Relaxed point defects in K4Bi3SbO12 (R3)

Each is one defect in a periodic cell, named by the atoms that it adds and removes. Nearby atoms may have rearranged, and its site needn't be the most stable one. Unless it was free, the lattice is the bulk crystal's, which may come from another functional.

O in place of one K atom (Bi9K11O37Sb3, charge +1), loosely relaxed in r2SCAN:
60
Lattice="-8.4272 -4.8655 0 -8.4272 4.8655 0 0 3.2436 -12.192" pbc="T T T"
K -5.787 -0.155 -11.708
K -11.106 0.073 -11.737
K -8.489 4.987 -11.735
O -9.501 2.929 -10.506
O -11.833 4.96 -10.485
O -8.872 0.054 -10.398
O -12.425 1.941 -10.38
O -6.728 1.959 -10.416
O -3.854 3.026 -10.389
O -9.53 6.892 -10.331
O -6.279 5.001 -10.193
O -15.131 2.903 -9.983
Bi -11.205 3.302 -9.331
Bi -5.588 3.266 -9.225
Bi -8.498 -1.506 -9.052
Bi -2.815 1.645 -9.134
Bi -8.426 1.709 -9.134
Bi -13.886 1.606 -8.892
O -4.566 1.874 -7.998
O -10.182 1.991 -8.025
O -10.579 4.852 -8.047
O -7.271 3.023 -7.948
O -12.807 3.074 -7.916
O -8.019 0.108 -7.821
O -1.675 2.855 -7.826
O -4.865 4.781 -7.838
O -15.52 2.268 -7.421
K -5.799 0.042 -6.57
K -8.496 4.902 -6.488
K -10.81 -0.028 -6.387
O -7.43 -2.476 -5.92
K -5.505 3.135 -5.697
K -11.351 3.328 -5.651
O -6.37 -2.064 -5.089
O -4.121 0.408 -4.198
O -12.21 1.214 -4.24
O -6.74 1.234 -4.202
O -1.032 1.22 -4.212
O -6.898 4.784 -4.218
O -11.893 -1.493 -4.099
O -9.189 3.298 -4.145
O -9.616 0.143 -4.032
Bi -14.128 1.416 -3.356
Bi -2.746 1.677 -3.094
Bi -8.534 1.626 -3.047
Sb -8.505 4.805 -2.981
Sb -11.269 0.005 -2.886
Sb -5.623 0.3 -2.895
O -5.352 -1.549 -2.407
O -7.359 -3.605 -2.007
O -12.972 0.366 -1.885
O -10.718 -1.559 -1.776
O -1.677 0.314 -1.835
O -10.228 1.297 -1.769
O -7.934 3.287 -1.831
O -7.208 0.511 -1.738
O -4.433 1.288 -1.735
K -8.353 -1.565 -0.592
K -3.127 -1.574 -0.633
K -5.643 3.224 -0.424

O in place of one K atom (Bi9K11O37Sb3, charge +3, atomic moments summing to 1.7 μB), loosely relaxed in r2SCAN:
60
Lattice="-8.4272 -4.8655 0 -8.4272 4.8655 0 0 3.2436 -12.192" pbc="T T T"
K -5.659 -0.03 -11.954
K -11.263 -0.008 -11.911
O -9.345 3.826 -10.491
O -6.095 4.91 -10.492
O -8.969 0.021 -10.38
O -12.325 1.931 -10.434
O -6.772 1.905 -10.438
O -15.05 2.943 -10.389
O -3.791 2.913 -10.362
O -9.367 6.107 -10.403
O -12.023 4.957 -10.317
O -8.737 4.93 -10.013
Bi -5.614 3.282 -9.301
Bi -8.293 -1.628 -9.219
Bi -11.389 3.312 -9.23
Bi -14.013 1.559 -9.109
Bi -8.267 1.532 -9.032
Bi -2.981 1.588 -8.975
O -10.126 1.965 -8.26
O -1.638 2.942 -8.161
O -15.778 1.864 -7.977
O -7.298 3.013 -7.986
O -5 4.791 -7.956
O -7.818 -0.094 -7.86
O -4.684 1.948 -7.907
O -12.924 2.895 -7.903
O -10.714 4.814 -7.89
K -11.173 0.03 -6.562
K -5.597 -0.054 -6.453
K -8.435 4.864 -6.486
K -11.244 3.206 -5.57
K -8.393 -1.614 -5.503
K -5.635 3.233 -5.546
O -11.759 -1.527 -4.306
O -4.001 0.297 -4.305
O -12.273 1.216 -4.254
O -1.021 1.249 -4.275
O -9.008 3.379 -4.262
O -6.108 -1.528 -4.233
O -15.281 0.257 -4.239
O -9.656 0.32 -4.248
O -6.664 1.219 -4.068
Bi -2.777 1.635 -3.171
Bi -14.045 1.572 -3.143
Bi -8.573 1.704 -3.083
Sb -5.461 -0.085 -3.002
Sb -11.271 -0.039 -3.027
Sb -8.444 4.904 -3.008
O -7.183 0.353 -2.038
O -7.366 -3.546 -1.91
O -10.69 -1.59 -1.918
O -5.008 -1.631 -1.869
O -12.92 0.226 -1.922
O -1.659 0.321 -1.917
O -10.192 1.175 -1.853
O -4.465 1.214 -1.907
O -7.987 3.321 -1.869
K -8.435 -1.398 -0.6
K -5.774 3.11 -0.599
K -11.085 3.163 -0.521

O in place of one K atom (Bi9K11O37Sb3, charge -1), loosely relaxed in r2SCAN:
60
Lattice="-8.4272 -4.8655 0 -8.4272 4.8655 0 0 3.2436 -12.192" pbc="T T T"
K -5.591 -0.011 -11.857
K -11.229 0.045 -11.849
O -9.04 3.994 -11.199
O -9.616 2.891 -10.584
O -9.041 0.06 -10.368
O -3.833 3.007 -10.356
O -12.411 1.9 -10.349
O -6.697 1.857 -10.346
O -15.08 3.007 -10.326
O -6.253 4.918 -10.341
O -11.944 4.985 -10.301
O -9.554 6.779 -10.327
Bi -8.419 -1.606 -9.223
Bi -11.336 3.309 -9.179
Bi -5.6 3.268 -9.242
Bi -14.084 1.618 -9.052
Bi -8.387 1.623 -9.045
Bi -2.797 1.677 -9.044
O -7.838 -0.03 -7.894
O -15.797 1.958 -7.894
O -10.169 1.999 -7.943
O -4.524 2.006 -7.894
O -12.948 2.961 -7.869
O -7.24 2.976 -7.895
O -1.639 2.995 -7.877
O -5.029 4.844 -7.897
O -10.684 4.874 -7.869
K -11.217 0.033 -6.554
K -8.431 4.867 -6.554
K -5.603 0.06 -6.539
K -8.38 -1.625 -5.625
K -11.227 3.237 -5.606
K -5.605 3.283 -5.623
O -11.777 -1.522 -4.271
O -15.245 0.299 -4.253
O -9.611 0.261 -4.279
O -3.99 0.275 -4.258
O -12.252 1.236 -4.26
O -6.608 1.263 -4.261
O -1.004 1.257 -4.26
O -8.962 3.355 -4.275
O -6.139 -1.509 -4.243
Bi -14.013 1.625 -3.126
Bi -8.402 1.622 -3.136
Bi -2.78 1.627 -3.148
Sb -11.216 -0.012 -3.042
Sb -5.574 0.009 -3.022
Sb -8.412 4.876 -3.03
O -10.152 1.262 -1.974
O -7.339 -3.564 -1.912
O -10.624 -1.574 -1.932
O -4.985 -1.566 -1.903
O -12.88 0.24 -1.927
O -7.196 0.328 -1.93
O -1.633 0.298 -1.921
O -4.502 1.298 -1.919
O -7.889 3.316 -1.93
K -8.345 -1.435 -0.498
K -5.872 3.042 -0.407
K -10.87 3.082 -0.379

O in place of one K atom (Bi9K11O37Sb3, charge -3), loosely relaxed in r2SCAN:
60
Lattice="-8.4272 -4.8655 0 -8.4272 4.8655 0 0 3.2436 -12.192" pbc="T T T"
K -8.404 4.87 -11.868
K -11.241 -0.043 -11.791
K -5.658 0.017 -11.806
O -9.028 0.067 -10.48
O -15.137 2.91 -10.477
O -12.39 1.901 -10.434
O -6.793 1.949 -10.439
O -3.918 2.933 -10.393
O -9.528 2.972 -10.44
O -11.875 4.905 -10.41
O -6.221 4.902 -10.42
O -9.604 6.753 -10.439
Bi -8.448 -1.606 -9.302
Bi -11.26 3.247 -9.263
Bi -5.653 3.249 -9.235
Bi -14.064 1.634 -9.134
Bi -2.847 1.615 -9.095
Bi -8.465 1.652 -9.143
O -7.819 0.003 -8.066
O -10.233 1.871 -8.006
O -15.768 1.988 -8.001
O -1.676 2.945 -7.986
O -12.93 2.989 -7.966
O -7.377 3.061 -7.976
O -10.633 4.807 -7.954
O -5.027 4.84 -7.957
O -4.628 1.883 -7.938
K -11.228 -0.116 -6.536
K -5.931 -0.216 -6.402
K -8.532 5.328 -6.388
K -11.17 3.157 -5.65
K -5.702 3.267 -5.67
O -9.21 -0.911 -5.157
O -9.74 0.137 -4.347
O -8.971 3.538 -4.256
O -15.211 0.253 -4.165
O -12.23 1.206 -4.17
O -11.979 -1.577 -4.086
O -6.122 -1.505 -4.145
O -3.839 0.078 -4.094
O -6.289 1.288 -4.147
O -0.918 1.395 -4.068
Bi -8.295 1.636 -3.188
Bi -14.035 1.629 -3.092
Bi -2.748 1.581 -3.083
Sb -11.317 -0.084 -2.902
Sb -5.506 -0.031 -2.906
Sb -8.399 4.893 -2.932
O -10.166 1.124 -1.901
O -7.3 -3.586 -1.814
O -10.733 -1.628 -1.785
O -4.987 -1.632 -1.798
O -12.928 0.278 -1.807
O -7.079 0.321 -1.774
O -1.586 0.315 -1.779
O -4.394 1.179 -1.77
O -7.869 3.337 -1.829
K -8.425 -1.565 -0.578
K -11.147 3.174 -0.548
K -5.612 3.158 -0.539

O in place of one K atom (Bi9K11O37Sb3, charge +2, atomic moments summing to 0.9 μB), loosely relaxed in r2SCAN:
60
Lattice="-8.4272 -4.8655 0 -8.4272 4.8655 0 0 3.2436 -12.192" pbc="T T T"
K -11.135 0.032 -11.788
K -8.484 5.03 -11.755
K -5.827 -0.18 -11.649
O -8.911 0.138 -10.466
O -9.461 3 -10.471
O -11.869 4.972 -10.492
O -12.406 1.95 -10.433
O -6.731 1.953 -10.367
O -1.22 2.088 -10.439
O -3.891 3.06 -10.352
O -6.281 4.997 -10.194
O -15.202 2.854 -9.948
Bi -11.204 3.321 -9.361
Bi -8.607 -1.454 -9.192
Bi -5.614 3.271 -9.181
Bi -2.865 1.645 -9.14
Bi -8.434 1.732 -9.11
Bi -13.846 1.608 -8.956
O -10.602 4.86 -8.058
O -10.222 1.975 -8.043
O -12.841 3.109 -7.978
O -8.03 0.058 -7.879
O -4.559 1.921 -7.941
O -1.653 2.825 -7.861
O -7.285 3.015 -7.891
O -4.925 4.824 -7.809
O -15.519 2.269 -7.267
K -5.802 0.081 -6.597
K -8.555 4.896 -6.487
K -10.875 -0.073 -6.403
O -7.229 -2.494 -5.907
K -5.543 3.157 -5.65
K -11.386 3.277 -5.655
O -14.491 2.609 -5.277
O -4.119 0.392 -4.208
O -6.744 1.188 -4.231
O -1.003 1.249 -4.209
O -9.149 3.314 -4.183
O -6.877 4.883 -4.202
O -11.901 -1.485 -4.079
O -9.635 0.17 -4.062
O -12.241 1.225 -4.149
Bi -14.086 1.367 -3.182
Bi -8.522 1.633 -3.071
Bi -2.741 1.668 -3.111
Sb -8.507 4.81 -2.987
Sb -11.232 -0.017 -2.855
Sb -5.615 0.303 -2.901
O -5.383 -1.554 -2.394
O -7.36 -3.624 -1.933
O -1.683 0.289 -1.861
O -7.906 3.292 -1.865
O -10.668 -1.589 -1.786
O -12.911 0.325 -1.774
O -10.188 1.284 -1.763
O -7.193 0.538 -1.746
O -4.418 1.275 -1.744
K -3.128 -1.586 -0.625
K -8.338 -1.523 -0.564
K -5.655 3.174 -0.432

O in place of one K atom (Bi9K11O37Sb3, charge -2, atomic moments summing to 0.8 μB), loosely relaxed in r2SCAN:
60
Lattice="-8.4272 -4.8655 0 -8.4272 4.8655 0 0 3.2436 -12.192" pbc="T T T"
K -8.429 4.855 -11.896
K -11.229 -0.042 -11.807
K -5.656 0.01 -11.83
O -15.146 2.916 -10.462
O -9.041 0.052 -10.444
O -12.395 1.895 -10.422
O -6.798 1.92 -10.416
O -3.913 2.924 -10.388
O -9.526 2.957 -10.411
O -11.872 4.901 -10.403
O -6.236 4.896 -10.414
O -9.597 6.741 -10.414
Bi -8.448 -1.613 -9.284
Bi -11.263 3.242 -9.255
Bi -5.659 3.239 -9.243
Bi -14.078 1.634 -9.139
Bi -8.465 1.634 -9.119
Bi -2.849 1.609 -9.098
O -7.81 -0.016 -8.04
O -10.235 1.867 -7.993
O -15.781 1.977 -7.996
O -12.931 2.972 -7.968
O -7.37 3.035 -7.969
O -1.694 2.956 -7.993
O -10.645 4.812 -7.953
O -5.065 4.839 -7.967
O -4.606 1.905 -7.938
K -11.321 -0.13 -6.567
K -5.857 -0.18 -6.394
K -8.516 5.269 -6.39
K -11.14 3.145 -5.605
K -5.723 3.272 -5.64
O -9.219 -0.866 -5.116
O -9.792 0.144 -4.418
O -8.934 3.57 -4.271
O -15.197 0.292 -4.182
O -12.246 1.191 -4.179
O -11.961 -1.576 -4.111
O -6.137 -1.494 -4.141
O -3.819 0.073 -4.098
O -6.247 1.299 -4.129
O -0.919 1.422 -4.087
Bi -8.252 1.676 -3.17
Bi -14.041 1.645 -3.099
Bi -2.742 1.576 -3.094
Sb -11.375 -0.097 -2.882
Sb -5.486 -0.023 -2.897
Sb -8.388 4.918 -2.949
O -10.212 1.088 -1.917
O -7.307 -3.538 -1.838
O -10.743 -1.636 -1.801
O -4.948 -1.648 -1.821
O -12.997 0.254 -1.821
O -1.565 0.345 -1.791
O -4.352 1.168 -1.768
O -7.862 3.378 -1.824
O -7.02 0.33 -1.731
K -8.436 -1.548 -0.592
K -5.62 3.109 -0.555
K -11.111 3.189 -0.584

O in place of one Bi atom (Bi8K12O37Sb3, charge +1, atomic moments summing to 1.7 μB), loosely relaxed in r2SCAN:
60
Lattice="-8.4272 -4.8655 0 -8.4272 4.8655 0 0 3.2436 -12.192" pbc="T T T"
K -11.22 0.118 -11.764
K -13.941 4.777 -11.743
K -8.557 4.765 -11.707
O -15.69 2.92 -10.675
O -8.862 -0.322 -10.569
O -1.085 2.21 -10.539
O -11.502 4.885 -10.549
O -12.578 2.053 -10.43
O -9.486 2.506 -10.409
O -3.862 2.933 -10.4
O -6.253 4.899 -10.377
O -6.697 1.77 -10.262
O -8.454 -1.577 -10.074
Bi -11.172 3.152 -9.283
Bi -2.768 1.59 -9.17
Bi -5.612 3.245 -9.206
Bi -14.151 1.684 -9.047
Bi -8.353 1.442 -8.903
O -10.533 4.775 -8.054
O -12.875 3.082 -7.953
O -10.203 1.889 -7.899
O -4.38 2.021 -7.901
O -7.254 2.961 -7.894
O -5.038 4.865 -7.932
O -8.623 -2.616 -7.771
O -7.892 -0.108 -7.761
O -1.451 2.563 -7.597
K -11.195 -0.092 -6.507
K -5.588 0.115 -6.494
K -8.42 4.789 -6.436
K -11.245 3.237 -5.587
K -5.588 3.258 -5.555
K -8.344 -1.46 -5.396
O -11.778 -1.482 -4.176
O -6.092 -1.488 -4.196
O -15.234 0.29 -4.202
O -9.651 0.346 -4.184
O -3.985 0.292 -4.182
O -12.23 1.268 -4.179
O -6.613 1.272 -4.165
O -0.976 1.289 -4.205
O -8.986 3.38 -4.185
Bi -14.005 1.635 -3.088
Bi -2.763 1.649 -3.098
Bi -8.408 1.658 -3.069
Sb -8.404 4.893 -2.962
Sb -11.212 0.029 -2.931
Sb -5.579 0.023 -2.936
O -7.272 -3.627 -1.843
O -10.635 -1.551 -1.847
O -5.113 -1.569 -1.802
O -12.85 0.32 -1.826
O -7.221 0.363 -1.821
O -1.585 0.388 -1.838
O -4.457 1.247 -1.816
O -10.114 1.271 -1.81
O -7.912 3.317 -1.823
K -5.663 3.196 -0.565
K -11.224 3.333 -0.617
K -8.298 -1.652 -0.529

O in place of one Bi atom (Bi8K12O37Sb3, charge +3), loosely relaxed in r2SCAN:
60
Lattice="-8.4272 -4.8655 0 -8.4272 4.8655 0 0 3.2436 -12.192" pbc="T T T"
K -11.295 0.192 -11.969
K -5.496 0.078 -11.806
K -8.454 4.718 -11.773
O -6.662 2.305 -10.793
O -9.067 0.215 -10.403
O -9.523 2.408 -10.442
O -3.59 3.071 -10.43
O -11.563 4.823 -10.415
O -6.179 5.163 -10.439
O -9.405 6.793 -10.259
O -12.387 1.912 -10.241
O -8.635 1.47 -10.016
O -15.031 3.301 -10.039
Bi -5.459 3.332 -9.585
Bi -8.446 -1.545 -9.061
Bi -2.768 1.604 -9.104
Bi -11.209 3.208 -9.114
Bi -14.087 1.679 -8.941
O -4.68 1.852 -8.216
O -1.729 2.985 -7.863
O -5.406 4.657 -7.917
O -10.599 4.806 -7.877
O -8.523 1.598 -7.713
O -15.746 2.161 -7.7
O -12.707 2.719 -7.695
O -8.412 0.255 -7.489
O -9.793 2.052 -7.52
K -5.657 -0.089 -6.55
K -11.419 0.079 -6.531
K -8.277 4.798 -6.527
K -5.566 3.178 -5.522
K -8.508 -1.621 -5.411
K -11.191 3.329 -5.409
O -11.746 -1.473 -4.281
O -9.669 0.377 -4.269
O -4.07 0.361 -4.285
O -6.669 1.221 -4.257
O -1.033 1.18 -4.276
O -8.889 3.364 -4.256
O -6.185 -1.491 -4.201
O -15.231 0.285 -4.224
O -12.262 1.274 -4.233
Bi -2.796 1.656 -3.176
Bi -14.022 1.645 -3.125
Bi -8.413 1.647 -3.122
Sb -11.22 0.033 -3.017
Sb -5.602 0.037 -2.995
Sb -8.403 4.872 -2.995
O -7.271 -3.656 -1.855
O -10.653 -1.548 -1.942
O -5.048 -1.538 -1.883
O -12.828 0.357 -1.877
O -7.213 0.389 -1.868
O -1.61 0.394 -1.898
O -10.103 1.232 -1.868
O -4.506 1.314 -1.916
O -7.968 3.301 -1.835
K -8.338 -1.626 -0.728
K -11.129 3.29 -0.602
K -5.685 3.329 -0.596

O in place of one Bi atom (Bi8K12O37Sb3, charge -1), loosely relaxed in r2SCAN:
60
Lattice="-8.4272 -4.8655 0 -8.4272 4.8655 0 0 3.2436 -12.192" pbc="T T T"
K -11.283 0.224 -11.598
K -8.595 4.723 -11.588
K -13.829 4.793 -11.597
O -8.828 -0.305 -10.473
O -6.82 1.862 -10.46
O -12.728 2.302 -10.458
O -0.929 2.251 -10.472
O -9.675 2.426 -10.454
O -15.526 2.941 -10.504
O -3.816 2.892 -10.453
O -6.191 4.968 -10.481
O -11.304 5.009 -10.448
O -8.421 -1.622 -9.942
Bi -5.619 3.243 -9.374
Bi -11.242 3.238 -9.187
Bi -8.38 1.513 -8.97
Bi -14.178 1.63 -8.984
Bi -2.742 1.719 -8.963
O -7.358 3.193 -8.155
O -4.702 1.788 -8.132
O -4.832 4.772 -8.126
O -10.139 2.019 -7.865
O -12.857 2.878 -7.864
O -10.77 4.803 -7.851
O -15.68 1.836 -7.737
O -7.815 0.187 -7.635
O -1.832 2.851 -7.639
K -5.557 -0.074 -6.508
K -11.184 0.06 -6.517
K -8.529 4.885 -6.532
K -8.405 -1.619 -5.832
K -5.63 3.232 -5.764
K -11.235 3.237 -5.597
O -11.862 -1.503 -4.153
O -6.214 -1.504 -4.151
O -15.236 0.224 -4.185
O -9.63 0.229 -4.165
O -4.006 0.241 -4.155
O -12.238 1.272 -4.163
O -0.994 1.279 -4.185
O -9.004 3.347 -4.195
O -6.593 1.296 -4.138
Bi -14.041 1.614 -3.083
Bi -8.423 1.612 -3.085
Bi -2.793 1.633 -3.086
Sb -8.422 4.861 -2.971
Sb -11.236 0 -2.937
Sb -5.608 0.001 -2.924
O -7.294 -3.666 -1.832
O -10.678 -1.57 -1.829
O -5.079 -1.589 -1.814
O -12.87 0.312 -1.825
O -7.251 0.325 -1.814
O -1.607 0.365 -1.838
O -4.489 1.24 -1.807
O -10.146 1.267 -1.833
O -7.954 3.279 -1.83
K -8.347 -1.707 -0.524
K -5.722 3.221 -0.539
K -11.192 3.352 -0.52

O in place of one Bi atom (Bi8K12O37Sb3, charge -3), loosely relaxed in r2SCAN:
60
Lattice="-8.4272 -4.8655 0 -8.4272 4.8655 0 0 3.2436 -12.192" pbc="T T T"
K -11.343 -0.024 -11.717
K -13.807 4.789 -11.599
K -8.592 5.087 -11.494
O -15.003 2.769 -10.671
O -6.206 4.819 -10.579
O -12.345 1.987 -10.498
O -3.947 2.771 -10.481
O -11.351 5.01 -10.475
O -1.211 2.506 -10.416
O -9.426 2.724 -10.358
O -6.805 1.696 -10.317
O -9.215 -0.099 -10.244
O -8.795 -1.423 -9.821
Bi -5.666 3.232 -9.36
Bi -11.206 3.226 -9.281
Bi -14.186 1.68 -9.169
Bi -8.395 1.525 -8.872
Bi -2.796 1.714 -8.936
O -4.831 4.799 -8.215
O -4.727 1.817 -8.058
O -12.893 2.994 -8.05
O -7.35 3.203 -8.073
O -10.203 2.007 -7.874
O -10.739 4.78 -7.902
O -15.541 1.788 -7.698
O -7.911 0.329 -7.377
O -1.95 2.714 -7.44
K -5.581 -0.136 -6.574
K -11.22 0.043 -6.568
K -8.538 4.948 -6.579
K -8.387 -1.675 -5.878
K -5.664 3.217 -5.828
K -11.247 3.223 -5.697
O -11.903 -1.499 -4.164
O -6.221 -1.522 -4.193
O -9.644 0.187 -4.178
O -4.021 0.205 -4.206
O -12.229 1.271 -4.176
O -6.584 1.288 -4.157
O -0.983 1.26 -4.198
O -9.038 3.336 -4.201
O -6.82 5.04 -4.189
Bi -14.058 1.593 -3.106
Bi -8.431 1.587 -3.102
Bi -2.805 1.614 -3.135
Sb -11.239 -0.016 -2.952
Sb -5.618 -0.028 -2.968
Sb -8.433 4.838 -2.979
O -7.347 -3.636 -1.863
O -10.675 -1.594 -1.857
O -7.262 0.269 -1.855
O -1.637 0.305 -1.872
O -5.09 -1.605 -1.848
O -12.869 0.302 -1.843
O -4.493 1.183 -1.848
O -10.158 1.253 -1.841
O -7.931 3.266 -1.845
K -5.626 3.173 -0.551
K -11.253 3.3 -0.516
K -8.376 -1.678 -0.387

O in place of one Bi atom (Bi8K12O37Sb3, charge +2, atomic moments summing to 0.9 μB), loosely relaxed in r2SCAN:
60
Lattice="-8.4272 -4.8655 0 -8.4272 4.8655 0 0 3.2436 -12.192" pbc="T T T"
K -11.367 0.212 -11.979
K -5.488 0.105 -11.802
K -8.451 4.686 -11.768
O -6.655 2.303 -10.734
O -9.607 2.344 -10.514
O -9.191 0.118 -10.437
O -3.573 3.082 -10.397
O -11.573 4.839 -10.399
O -6.185 5.172 -10.428
O -12.428 1.958 -10.269
O -9.389 6.76 -10.23
O -8.73 1.388 -10.071
O -15.042 3.319 -10.045
Bi -5.458 3.335 -9.565
Bi -8.455 -1.524 -9.068
Bi -2.754 1.609 -9.077
Bi -11.191 3.2 -9.128
Bi -14.087 1.697 -8.949
O -4.652 1.874 -8.171
O -5.396 4.676 -7.912
O -10.599 4.805 -7.866
O -1.713 2.99 -7.84
O -8.471 1.618 -7.718
O -15.737 2.181 -7.703
O -12.69 2.71 -7.698
O -8.352 0.255 -7.52
O -9.768 2.046 -7.545
K -5.648 -0.094 -6.548
K -11.397 0.089 -6.524
K -8.278 4.817 -6.516
K -5.561 3.18 -5.526
K -8.5 -1.606 -5.416
K -11.18 3.321 -5.419
O -11.748 -1.471 -4.276
O -4.055 0.35 -4.281
O -9.667 0.373 -4.271
O -6.666 1.224 -4.264
O -1.023 1.189 -4.28
O -8.888 3.366 -4.255
O -6.179 -1.495 -4.216
O -15.224 0.279 -4.222
O -12.254 1.278 -4.231
Bi -2.787 1.655 -3.178
Bi -14.016 1.647 -3.126
Bi -8.413 1.639 -3.127
Sb -11.212 0.037 -3.01
Sb -5.604 0.033 -3.004
Sb -8.403 4.878 -2.995
O -7.268 -3.655 -1.851
O -10.634 -1.548 -1.942
O -5.033 -1.535 -1.885
O -12.83 0.35 -1.876
O -7.215 0.378 -1.873
O -1.613 0.394 -1.893
O -10.102 1.243 -1.862
O -4.517 1.329 -1.929
O -7.972 3.3 -1.837
K -8.318 -1.636 -0.702
K -11.115 3.297 -0.587
K -5.71 3.349 -0.594

O in place of one Bi atom (Bi8K12O37Sb3, charge -2, atomic moments summing to 0.9 μB), loosely relaxed in r2SCAN:
60
Lattice="-8.4272 -4.8655 0 -8.4272 4.8655 0 0 3.2436 -12.192" pbc="T T T"
K -11.337 0.043 -11.674
K -13.812 4.807 -11.592
K -8.605 4.974 -11.51
O -15.105 2.819 -10.597
O -12.477 2.074 -10.503
O -1.141 2.428 -10.455
O -3.908 2.8 -10.463
O -6.2 4.873 -10.533
O -11.354 5.009 -10.474
O -6.806 1.755 -10.355
O -9.498 2.638 -10.405
O -9.072 -0.183 -10.343
O -8.706 -1.496 -9.872
Bi -5.647 3.238 -9.351
Bi -11.216 3.221 -9.27
Bi -14.186 1.664 -9.097
Bi -8.4 1.519 -8.91
Bi -2.789 1.699 -8.945
O -4.817 4.792 -8.182
O -4.72 1.807 -8.064
O -7.356 3.189 -8.091
O -12.896 2.992 -8.023
O -10.21 1.976 -7.897
O -10.726 4.769 -7.906
O -15.568 1.804 -7.685
O -7.908 0.262 -7.477
O -1.893 2.737 -7.525
K -11.189 0.019 -6.558
K -8.537 4.935 -6.563
K -5.602 -0.12 -6.55
K -8.4 -1.662 -5.873
K -5.654 3.236 -5.816
K -11.254 3.215 -5.689
O -11.889 -1.514 -4.163
O -6.223 -1.523 -4.178
O -15.245 0.192 -4.179
O -9.64 0.208 -4.174
O -4.014 0.219 -4.186
O -12.249 1.265 -4.177
O -6.6 1.294 -4.154
O -1.001 1.264 -4.191
O -9.035 3.332 -4.194
Bi -14.058 1.601 -3.096
Bi -8.432 1.595 -3.094
Bi -2.806 1.617 -3.114
Sb -11.245 -0.012 -2.954
Sb -5.622 -0.016 -2.958
Sb -8.437 4.844 -2.974
O -7.336 -3.637 -1.856
O -10.68 -1.59 -1.854
O -1.64 0.32 -1.862
O -5.087 -1.599 -1.843
O -12.88 0.304 -1.841
O -7.266 0.289 -1.846
O -4.5 1.214 -1.841
O -10.158 1.258 -1.846
O -7.94 3.267 -1.84
K -5.669 3.198 -0.53
K -11.241 3.31 -0.516
K -8.368 -1.675 -0.425

O in place of one Sb atom (Bi9K12O37Sb2, charge +1, atomic moments summing to 1.7 μB), loosely relaxed in r2SCAN:
60
Lattice="-8.4272 -4.8655 0 -8.4272 4.8655 0 0 3.2436 -12.192" pbc="T T T"
K -5.53 0.04 -11.758
K -11.303 0.037 -11.711
K -8.481 4.808 -11.633
O -3.914 2.867 -10.458
O -6.175 4.901 -10.467
O -9.07 0.057 -10.354
O -6.822 1.893 -10.394
O -12.409 1.966 -10.42
O -15.13 2.932 -10.438
O -11.748 4.894 -10.415
O -9.598 6.81 -10.448
O -9.529 2.887 -10.343
Bi -8.436 -1.621 -9.275
Bi -5.631 3.226 -9.292
Bi -11.247 3.244 -9.199
Bi -14.057 1.616 -9.128
Bi -2.819 1.624 -9.105
Bi -8.45 1.607 -9.027
O -15.814 1.888 -8.011
O -4.576 1.916 -7.976
O -1.679 2.973 -7.972
O -5.038 4.805 -7.999
O -7.846 -0.073 -7.913
O -10.162 1.966 -7.858
O -12.91 2.918 -7.91
O -7.291 2.975 -7.941
O -10.644 4.841 -7.926
K -11.302 -0.001 -6.559
K -5.626 -0.046 -6.549
K -8.378 4.884 -6.494
K -8.393 -1.862 -5.712
K -5.737 3.19 -5.716
K -10.996 3.428 -5.565
O -15.029 0.524 -4.579
O -1.451 1.154 -4.595
O -4.156 0.238 -4.279
O -12.092 -1.423 -4.216
O -9.694 -0.052 -4.223
O -6.392 -1.404 -4.072
O -12.03 1.437 -4.126
O -6.621 1.294 -4.017
O -8.742 3.203 -3.51
Bi -2.873 1.693 -3.352
Bi -14.008 1.62 -3.312
Bi -8.4 1.027 -3.056
Sb -11.368 -0.038 -2.985
Sb -5.509 -0.085 -2.9
O -8.437 -4.018 -2.358
O -8.187 3.203 -2.266
O -10.766 -1.616 -1.954
O -4.944 -1.715 -1.932
O -12.979 0.306 -1.918
O -10.075 1.087 -1.833
O -4.308 1.115 -1.839
O -7.337 -3.577 -1.667
O -7.095 0.201 -1.652
O -1.11 0.826 -1.589
K -5.719 3.189 -0.6
K -11.088 3.366 -0.59
K -8.59 -1.627 -0.353

O in place of one Sb atom (Bi9K12O37Sb2, charge +3), loosely relaxed in r2SCAN:
60
Lattice="-8.4272 -4.8655 0 -8.4272 4.8655 0 0 3.2436 -12.192" pbc="T T T"
K -5.634 -0.002 -11.697
K -11.262 -0.089 -11.631
K -8.412 4.829 -11.568
O -15.126 2.854 -10.456
O -9.001 0.041 -10.39
O -12.365 1.904 -10.385
O -6.786 1.903 -10.361
O -3.911 2.832 -10.385
O -6.123 4.874 -10.422
O -9.623 6.797 -10.439
O -9.497 2.9 -10.321
O -11.838 4.868 -10.323
Bi -8.416 -1.646 -9.292
Bi -11.228 3.213 -9.187
Bi -5.614 3.222 -9.224
Bi -14.028 1.596 -9.094
Bi -8.419 1.591 -9.024
Bi -2.792 1.601 -9.049
O -7.79 -0.093 -7.954
O -15.786 1.897 -8.002
O -10.144 1.915 -7.865
O -4.484 2.003 -7.875
O -12.885 2.902 -7.89
O -7.262 2.917 -7.878
O -1.599 2.913 -7.922
O -10.633 4.809 -7.885
O -5.066 4.809 -7.917
K -5.546 0.033 -6.653
K -11.261 -0.073 -6.598
K -8.352 4.898 -6.56
K -8.229 -1.634 -5.807
K -5.642 3.196 -5.707
K -11.135 3.279 -5.709
O -14.986 0.479 -4.553
O -6.024 -1.378 -4.34
O -11.918 -1.493 -4.183
O -9.631 -0.008 -4.174
O -3.949 0.277 -4.235
O -11.973 1.365 -4.156
O -6.623 1.293 -4.093
O -0.86 1.534 -4.032
Bi -13.897 1.672 -3.372
O -8.335 -3.853 -3.152
O -8.914 3.336 -3.236
Bi -8.425 1.19 -3.063
Bi -2.908 1.688 -3.137
Sb -5.539 -0.051 -2.96
Sb -11.294 -0.052 -2.943
O -7.673 -2.883 -2.477
O -12.968 0.304 -1.953
O -5.071 -1.681 -1.932
O -9.138 3.739 -1.861
O -10.763 -1.665 -1.806
O -1.382 0.023 -1.805
O -10.073 1.036 -1.758
O -4.452 1.144 -1.806
O -7.14 0.248 -1.742
K -11.361 3.06 -0.363
K -5.564 3.183 -0.436
K -8.517 -1.582 -0.311
